Relaxed structures: amorphous Al65Si35 oxynitride with 39% N

A learned potential made each cell by melting and quenching, and DFT then relaxed it at 0 K.

A cell of the glass, with its volume free (Al27N23O36Si15), relaxed in r2SCAN+rVV10:
101
Lattice="10.2916 0 0 0 10.2916 0 0 0 10.2916" pbc="T T T"
N 9.288 0.513 0.222
O 1.402 7.503 0.25
O 4.779 1.225 0.28
N 8.964 7.771 0.515
Si 5.222 8.444 0.453
O 7.946 4.76 1.039
N 6.516 9.477 1.005
N 2.073 0.853 1.146
O 6.459 2.754 1.1
Al 2.612 2.627 1.242
N 1.538 4.228 1.214
Al 9.83 4.375 1.189
Al 6.158 1.004 1.475
O 5.359 5.111 1.463
O 9.618 2.724 1.726
Si 9.37 1.131 1.87
Si 6.628 4.176 1.902
O 10.058 5.923 2.039
Si 8.908 7.162 2.063
Al 1.166 7.274 2.06
N 4.652 8.026 2.051
O 7.864 0.847 2.538
Al 6.367 8.465 2.613
Si 1.81 0.206 2.707
O 5.078 1.286 2.825
N 7.477 7.094 2.833
O 2.199 8.824 2.798
O 3.173 3.282 2.885
Si 1.988 4.634 2.946
N 0.16 0.349 3.016
N 2.481 6.281 2.958
O 10.068 7.976 3.032
Si 3.471 7.684 3.2
N 6.747 4.265 3.572
Si 4.009 2.013 3.737
O 2.738 0.958 3.849
O 6.362 9.476 4.062
N 0.834 4.174 4.174
Al 7.187 6.002 4.237
Al 10.116 9.241 4.231
Al 7.568 0.472 4.262
O 3.89 7.99 4.802
Si 6.426 3.243 4.9
O 7.405 1.971 5.02
N 4.781 2.594 5.107
N 8.777 5.971 5.241
O 5.958 6.871 5.183
O 8.746 9.807 5.175
Si 0.081 5.33 5.3
Al 0.585 2.876 5.53
Al 5.761 8.652 5.476
O 0.606 8.751 5.796
O 0.495 1.205 5.941
N 1.449 6.082 6.005
N 6.758 4.247 6.271
Al 4.206 6.81 6.255
Al 4.626 1.398 6.51
O 2.036 2.988 6.608
N 9.824 4.173 6.623
Si 8.227 5.016 6.57
N 5.603 10.095 6.707
Al 9.78 10.216 6.694
O 3.198 0.366 6.758
O 4.029 5.142 6.836
Si 1.272 7.591 6.802
Al 2.323 4.693 6.965
Al 1.768 1.209 7.323
O 5.432 7.64 7.365
N 2.868 7.816 7.435
O 8.539 0.894 7.485
Al 5.398 4.151 7.468
Al 4.053 9.282 7.63
Al 6.989 0.148 7.866
O 4.869 2.505 7.869
O 7.746 6.072 7.998
O 0.257 7.383 8.055
O 0.619 10.176 8.101
Si 6.74 7.461 8.412
Al 10.187 3.962 8.474
N 7.583 8.872 8.548
O 8.388 3.522 8.709
O 1.669 4.598 8.66
O 2.404 1.205 9.012
O 0.151 2.332 9.039
Al 8.623 1.791 9.053
O 6.857 1.374 9.2
N 5.901 4.462 9.235
Al 2.798 7.56 9.355
Al 7.738 4.901 9.527
Al 5.49 2.583 9.644
N 3.973 9.022 9.633
Al 0.728 0.776 9.694
O 9.758 5.241 9.746
Al 10.148 7.042 9.685
N 3.508 5.99 9.933
N 5.991 7.081 9.924
Si 2.531 4.652 10.088
Al 3.373 0.381 10.173
O 3.551 3.368 10.235
Si 5.13 5.627 10.223
Al 8.132 9.281 10.287

A cell of the glass, with its volume free (Al27N23O36Si15), relaxed in r2SCAN+rVV10:
101
Lattice="10.4229 0 0 0 10.4229 0 0 0 10.4229" pbc="T T T"
Si 3.112 8.463 0.026
Al 6.029 8.027 0.216
N 4.638 9.17 0.216
O 5.724 6.221 0.261
Al 2.827 2.844 0.391
O 0.675 6.428 0.417
N 8.731 1.149 0.45
Si 7.167 5.356 0.623
O 3.248 1.109 0.674
O 9.751 3.682 0.712
O 0.7 0.005 0.842
N 6.551 3.799 0.77
Si 4.484 0.197 1.061
N 6.015 1.077 1.084
N 1.962 4.318 1.262
Al 0.299 4.988 1.324
Al 2.334 6.518 1.346
Al 8.757 8.034 1.346
N 2.312 8.385 1.59
O 7.045 8.807 1.594
N 8.151 6.251 1.662
Al 9.183 2.356 1.769
Al 5.654 2.871 2
O 3.92 3.133 1.994
Si 0.983 9.325 2.004
Si 2.911 4.231 2.621
N 9.981 8.617 2.585
Al 6.54 10.27 2.586
O 4.61 10.227 2.747
O 10.256 1.641 2.907
O 3.215 5.85 2.864
O 8.37 3.413 3.029
Al 8.598 5.207 3.06
O 0.001 5.321 3.058
O 1.619 10.311 3.376
O 5.747 3.236 3.676
O 5.249 7.361 3.828
N 7.236 0.862 3.966
O 2.188 3.76 4.035
Al 3.325 9.96 4
Si 0.398 0.833 4.123
Al 7.242 2.686 4.24
Al 9.402 8.644 4.283
Al 3.793 6.692 4.446
Al 6.809 7.259 4.4
Al 0.867 5.148 4.593
N 7.876 5.826 4.569
N 7.655 8.762 4.845
O 3.046 8.443 4.882
O 3.515 1.066 5.034
O 9.922 10.203 4.972
O 0.894 1.757 5.34
Al 2.446 2.485 5.259
N 2.166 6.153 5.434
O 10.335 7.622 5.39
Si 7.223 10.329 5.37
N 4.574 5.172 5.669
N 10.107 4.542 5.825
Si 8.478 4.938 5.835
Al 1.641 7.943 6.038
N 7.348 3.589 6.093
O 5.81 10.351 6.202
O 8.254 0.751 6.534
Al 4.56 1.045 6.493
Si 5.67 4.192 6.514
Si 3.077 5.165 6.472
O 1.326 9.63 6.676
O 5.019 2.709 6.831
N 2.372 3.529 6.838
Al 9.958 10.263 6.899
Al 9.702 7.284 7.004
O 8.322 6.099 7.132
Al 0.476 3.778 7.292
Al 7.961 2.268 7.395
O 8.902 8.805 7.449
O 0.857 7.24 7.714
O 3.275 1.111 7.793
O 9.418 3.014 8.026
O 3.069 5.787 7.971
N 5.888 5.008 8.106
Al 1.782 10.4 8.248
Si 3.039 2.738 8.31
Si 7.231 6.076 8.455
N 0.026 0.422 8.578
O 0.519 4.849 8.728
O 6.936 2.193 8.912
N 6.907 7.662 8.945
Si 8.066 8.876 8.911
Al 1.514 6.338 9.107
O 2.358 9.138 9.224
O 7.126 10.211 9.152
O 1.798 2.519 9.326
Al 4.296 5.571 9.294
Al 9.487 4.097 9.445
N 4.088 3.553 9.459
Al 5.953 3.566 9.463
N 8.084 5.2 9.578
Si 9.925 0.033 10.15
Si 7.21 1.044 10.195
N 3.162 6.752 10.152
N 9.195 8.859 10.156

A cell of the glass, with its volume free (Al26N22O34Si14), relaxed in r2SCAN+rVV10:
96
Lattice="10.282 0 0 0 10.282 0 0 0 10.282" pbc="T T T"
O 1.544 1.562 0.299
O 3.627 7.28 0.345
Si 5.166 6.723 0.424
O 8.174 5.06 0.563
Al 8.838 0.981 0.694
O 3.44 3.831 0.671
O 6.098 8.03 0.692
N 4.275 0.929 0.786
Si 5.818 1.71 0.933
O 7.052 0.5 0.996
N 0.486 3.818 1.148
Al 8.577 6.732 1.169
N 8.832 8.635 1.606
Si 0.927 2.255 1.716
Al 7.022 9.101 1.701
N 5.297 5.695 1.787
Al 7.029 4.604 1.923
N 6.194 2.932 2
Al 3.919 4.532 2.149
N 9.794 1.366 2.185
O 10.058 6.509 2.328
Al 3.394 0.748 2.448
Al 0.793 5.095 2.351
O 7.508 6.385 2.561
O 2.626 9.472 2.717
N 2.19 2.092 2.832
O 2.447 5.636 2.77
Al 9.794 8.134 3.138
Al 5.781 6.868 3.17
O 8.465 4.287 3.268
O 6.255 8.601 3.269
O 4.742 0.982 3.661
Al 5.565 2.607 3.7
Si 9.564 0.762 3.768
O 8.059 0.166 3.921
N 4.18 3.861 3.934
O 0.73 4.181 3.941
Si 2.609 6.424 4.246
O 4.193 6.848 4.175
Si 1.958 9.259 4.174
Al 2.41 3.179 4.296
Al 8.111 5.918 4.279
N 0.269 9.687 4.252
Si 9.486 3.659 4.372
N 1.451 7.601 4.5
O 6.382 5.828 4.587
Al 7.334 9.041 4.612
N 8.692 7.687 4.666
N 9.783 2.06 4.897
O 6.841 2.802 4.853
Al 4.779 5.255 5.029
Al 4.518 0.349 5.315
O 3.002 9.775 5.31
O 9.053 4.789 5.547
O 2.688 5.386 5.53
Al 10.258 8.038 5.62
O 6.072 9.712 5.817
N 2.078 2.456 5.987
Si 0.505 2.017 6.306
Al 6.449 2.414 6.443
N 4.75 1.766 6.462
O 4.895 5.556 6.76
Si 3.324 2.315 7.202
O 0.438 0.68 7.316
O 9.78 2.886 7.343
Al 8.808 4.485 7.288
Al 3.196 5.365 7.281
O 7.717 6.122 7.444
N 10.027 7.459 7.35
O 7.674 8.793 7.437
Si 6.531 9.945 7.435
N 7.405 1.146 7.656
N 7.061 3.739 7.696
O 3.353 3.778 7.943
Al 6.177 5.351 7.914
Si 8.434 7.485 7.959
Al 9.246 1.229 8.265
N 2.29 6.55 8.269
Si 0.6 6.538 8.535
O 5.352 9.664 8.463
N 2.977 1.336 8.572
O 9.955 5.095 8.673
Si 7.18 2.493 8.835
Al 1.37 0.433 9.091
O 5.563 5.999 9.342
Al 4.044 0.027 9.379
O 2.545 9.257 9.38
N 9.815 0.052 9.615
O 8.491 7.495 9.593
Si 2.408 7.603 9.646
O 5.834 2.304 9.667
N 8.617 2.444 9.735
N 0.761 7.394 10.049
Al 3.135 2.385 10.147
Al 9.491 4.05 10.205
Al 9.737 8.668 10.267

A cell of the glass, with its volume free (Al26N22O34Si14), relaxed in r2SCAN+rVV10:
96
Lattice="10.2743 0 0 0 10.2743 0 0 0 10.2743" pbc="T T T"
Al 4.649 6.178 0.059
O 5.671 2.331 0.381
Al 1.022 1.15 0.479
Al 5.955 9.114 0.503
N 6.123 5.15 0.602
O 4.616 7.876 0.581
O 7.345 0.399 0.712
N 0.24 2.787 0.759
N 9.455 5.386 0.856
O 1.749 7.924 0.928
Al 4.86 3.83 0.964
O 9.997 0.145 1.267
O 7.938 7.18 1.586
Al 6.807 1.734 1.704
Al 7.642 5.234 1.708
O 3.539 5.964 1.807
Al 3.261 7.898 1.764
O 1.912 1.601 2.079
O 7.283 3.34 2.209
O 6.11 8.935 2.313
O 3.7 9.767 2.306
Si 0.753 2.789 2.419
O 4.049 3.585 2.576
Al 10.17 5.524 2.62
N 1.322 4.33 2.821
Al 7.708 8.362 2.825
Si 9.957 0.153 2.966
N 5.745 1.219 3.041
Si 2.968 4.884 2.958
Si 5.114 9.958 3.179
Al 2.471 0.425 3.316
O 8.522 9.795 3.254
O 2.82 7.757 3.437
N 9.957 1.853 3.543
N 8.327 5.173 3.512
N 10.163 6.963 3.749
N 0.994 9.745 3.721
Al 4.689 2.425 3.937
Al 7.302 3.73 3.919
Al 1.246 8.032 4.208
O 7.501 7.575 4.397
N 3.243 5.405 4.534
N 3.436 1.245 4.624
Si 8.78 6.45 4.554
N 4.907 9.111 4.712
O 5.735 3.626 4.81
Al 3.832 7.276 4.784
O 7.931 2.651 5.096
Si 9.306 1.854 5.183
Al 6.285 8.16 5.553
Si 4.267 0.238 5.744
O 5.254 6.754 5.847
Si 2.307 5.6 5.925
N 2.198 7.377 5.867
O 8.573 0.47 6.099
N 5.703 1.117 6.14
O 1.003 4.643 6.149
O 8.848 6.161 6.111
Al 6.34 2.985 6.473
N 10.27 2.132 6.569
Si 6.982 0.287 6.899
O 0.639 9.286 6.865
N 3.369 9.762 7.047
Si 2.088 8.59 7.082
N 6.891 8.888 7.07
Al 4.926 5.743 7.243
Al 10.066 0.411 7.251
Si 0.873 3.429 7.276
O 7.899 3.727 7.268
O 3.228 5.284 7.267
Al 8.897 5.197 7.516
N 5.517 4.099 7.813
O 2.239 2.894 7.86
N 7.042 1.363 8.279
Al 8.579 2.445 8.375
Al 3.73 3.657 8.355
Al 6.884 7.643 8.389
N 10.135 4.093 8.496
O 5.293 6.777 8.636
O 1.99 7.861 8.561
Al 3.412 0.266 8.722
O 4.233 1.879 8.669
N 7.974 6.175 8.768
O 9.473 0.816 8.894
Al 6.84 4.655 9.164
Si 5.691 1.402 9.289
O 5.054 10.172 9.638
N 1.885 10.268 9.679
O 8.123 3.425 9.843
O 9.898 8.44 9.837
Si 1.328 8.645 9.848
O 7.399 8.582 9.817
O 3.786 4.493 9.951
Si 9.723 3.989 10.181
Al 8.769 9.953 10.17
Al 8.796 6.998 10.271

A cell of the glass, with its volume free (Al26N22O34Si14), relaxed in r2SCAN+rVV10:
96
Lattice="10.2014 0 0 0 10.2014 0 0 0 10.2014" pbc="T T T"
Si 9.252 6.009 0.035
O 1.75 3.386 0.152
O 3.862 8.244 0.328
N 6.68 8.535 0.255
Al 5.104 9.468 0.321
Al 2.823 2.139 0.532
O 1.22 9.748 0.649
Al 1.689 4.959 0.742
O 9.012 7.468 0.654
N 4.537 3.102 0.837
Si 5.838 1.876 0.983
N 3.326 5.745 1.04
Al 7.018 4.363 1.308
O 8.671 5.076 1.344
O 8.588 9.929 1.289
Si 7.94 8.482 1.363
O 4.98 0.536 1.591
Si 3.334 7.345 1.602
N 7.184 2.572 1.733
Si 4.305 4.584 1.758
Al 10.187 10.192 1.848
O 2.631 1.868 2.275
O 1.015 4.617 2.446
O 2.041 7.851 2.402
O 9.838 1.604 2.557
N 5.808 5.019 2.568
O 4.497 7.597 2.767
N 7.502 7.813 2.846
Al 9.586 4.96 2.872
Si 8.315 2.122 2.969
Al 6.042 6.781 3.069
Al 3.812 0.876 3.234
Al 1.976 3.287 3.216
O 3.545 4.191 3.199
N 9.96 8.992 3.587
O 8.72 3.671 3.661
Al 1.567 8.678 3.871
O 2.116 0.244 4.007
O 4.896 2.118 3.991
Si 8.724 7.835 4.04
N 7.639 1.051 4.074
Al 5.123 3.921 4.118
O 9.071 6.145 4.137
O 4.779 9.852 4.21
Al 4.358 8.143 4.618
Al 8.943 0.031 4.737
Al 5.99 0.904 4.82
O 5.723 6.981 4.785
N 1.489 2.871 4.885
O 6.653 3.763 5.112
Al 8.164 4.678 5.201
Si 1.576 1.23 5.285
N 2.603 8.102 5.291
N 8.188 8.606 5.556
O 4.445 4.292 5.781
N 10.197 0.677 5.916
Al 6.608 7.657 6.176
Al 0.981 3.938 6.313
N 2.809 0.925 6.469
Al 5.668 3.11 6.509
N 9.428 4.447 6.523
O 7.473 6.075 6.478
O 4.873 8.505 6.491
N 5.859 1.312 6.624
Al 3.227 9.383 6.588
O 0.169 7.345 6.651
N 2.099 5.313 6.85
Al 1.894 7.131 6.773
Al 9.594 8.921 7.092
Si 3.633 4.776 7.151
Al 9.13 6.213 7.307
Si 10.175 1.3 7.583
O 1.19 2.536 7.615
O 6.604 3.865 7.821
Si 2.798 1.906 7.877
O 4.589 5.923 7.927
N 3.903 3.266 7.996
Al 8.479 3.734 7.968
Si 6.093 0.667 8.149
O 8.898 2.093 8.138
N 2.591 8.43 8.115
O 7.45 9.913 8.089
O 6.315 7.467 8.168
Al 4.421 7.874 8.303
O 8.738 7.87 8.302
N 0.323 10.029 8.304
Al 6.557 5.631 8.373
O 5.029 9.652 8.732
N 8.455 5.383 8.886
Si 7.379 8.521 8.925
N 2.768 0.964 9.297
Al 5.273 3.392 9.277
Si 1.711 9.751 9.263
N 6.045 1.695 9.501
O 6.134 4.869 10.01
O 0.622 5.936 10.054

A cell of the glass, with its volume free (Al29N23O37Si14), relaxed in r2SCAN+rVV10:
103
Lattice="10.4442 0 0 0 10.4442 0 0 0 10.4442" pbc="T T T"
O 9.492 1.154 0.334
O 8.158 5.765 0.292
Al 6.569 8.802 0.252
Al 0.476 9.916 0.723
N 7.463 3.062 0.814
Si 8.768 4.263 0.794
O 1.817 8.431 0.947
N 1.698 5.281 1.01
Al 8.769 7.409 1.014
N 4.675 9.462 0.965
N 1.665 0.79 1.229
Al 3.653 5.375 1.33
O 5.854 5.565 1.336
Al 8.247 1.462 1.543
O 10.196 6.784 1.647
N 7.163 0.032 1.859
Al 6.149 3.906 1.893
Al 3.238 8.663 1.958
N 7.283 7.844 2.052
N 9.74 9.313 2.052
O 4.371 3.846 2.163
O 3.941 7.008 2.183
N 9.517 4.411 2.312
Si 0.467 5.495 2.256
Al 5.403 10.289 2.48
Si 8.093 9.27 2.657
Si 1.947 0.761 2.89
Al 5.705 7.13 2.864
O 3.072 9.969 3.143
O 8.847 2.012 3.213
O 5.285 1.329 3.442
O 2.525 2.137 3.497
Al 4.109 2.693 3.459
N 6.99 3.938 3.493
Si 8.664 3.667 3.563
O 1.171 5.539 3.66
O 5.471 8.898 3.662
Si 10.422 9.29 3.65
N 0.644 0.414 4.017
O 0.996 8.176 4.153
N 5.451 6.091 4.431
N 8.753 9.416 4.38
Al 9.223 0.924 4.612
Si 6.043 4.494 4.783
O 9.23 4.081 5.018
N 4.806 3.256 5.096
Al 5.849 1.612 5.187
Al 1.348 5.234 5.321
O 8.441 6.572 5.306
Al 5.114 9.126 5.379
O 7.602 1.462 5.534
O 3.144 5.332 5.574
Si 4.31 6.427 5.625
O 3.69 7.959 5.557
Al 1.814 8.25 5.696
O 1.407 3.605 5.803
Al 1.331 0.931 5.943
Al 8.257 8.204 5.855
Al 3.12 3.477 6.111
Si 8.465 5.129 6.066
O 10.03 1.305 6.166
N 5.13 0.276 6.289
N 6.902 4.492 6.262
O 1.133 6.703 6.383
O 6.587 8.631 6.352
O 2.85 1.758 6.573
N 1.602 9.71 6.669
Al 8.561 1.504 7.076
O 4.889 6.315 7.204
O 9.367 5.236 7.391
O 9.322 8.054 7.384
Al 6.418 10.103 7.52
Al 4.202 1.261 7.625
Al 5.698 4.689 7.577
Al 10.346 6.62 7.635
O 4.044 3.873 7.702
O 8.158 10.315 7.771
O 5.825 1.804 8.275
Al 1.98 9.665 8.397
N 8.556 2.428 8.561
O 1.732 4.321 8.716
Al 9.208 9.222 8.709
Al 4.533 7.021 8.846
N 3.281 0.456 9.071
O 0.897 1.781 9.076
N 3.244 8.327 9.078
O 5.774 9.732 9.144
Si 3.302 4.221 9.155
Al 6.935 2.805 9.274
N 6.247 4.499 9.251
O 0.626 6.5 9.313
O 0.411 9.501 9.372
Si 9.885 2.264 9.557
N 6.076 7.294 9.725
Si 4.214 9.657 9.774
N 3.626 5.751 9.867
Si 0.87 4.905 9.96
O 8.389 8.613 10.146
Al 2.293 1.613 10.173
O 3.397 2.991 10.183
N 10.021 3.882 10.196
Si 6.519 5.809 10.242
Al 2.15 7.153 10.193
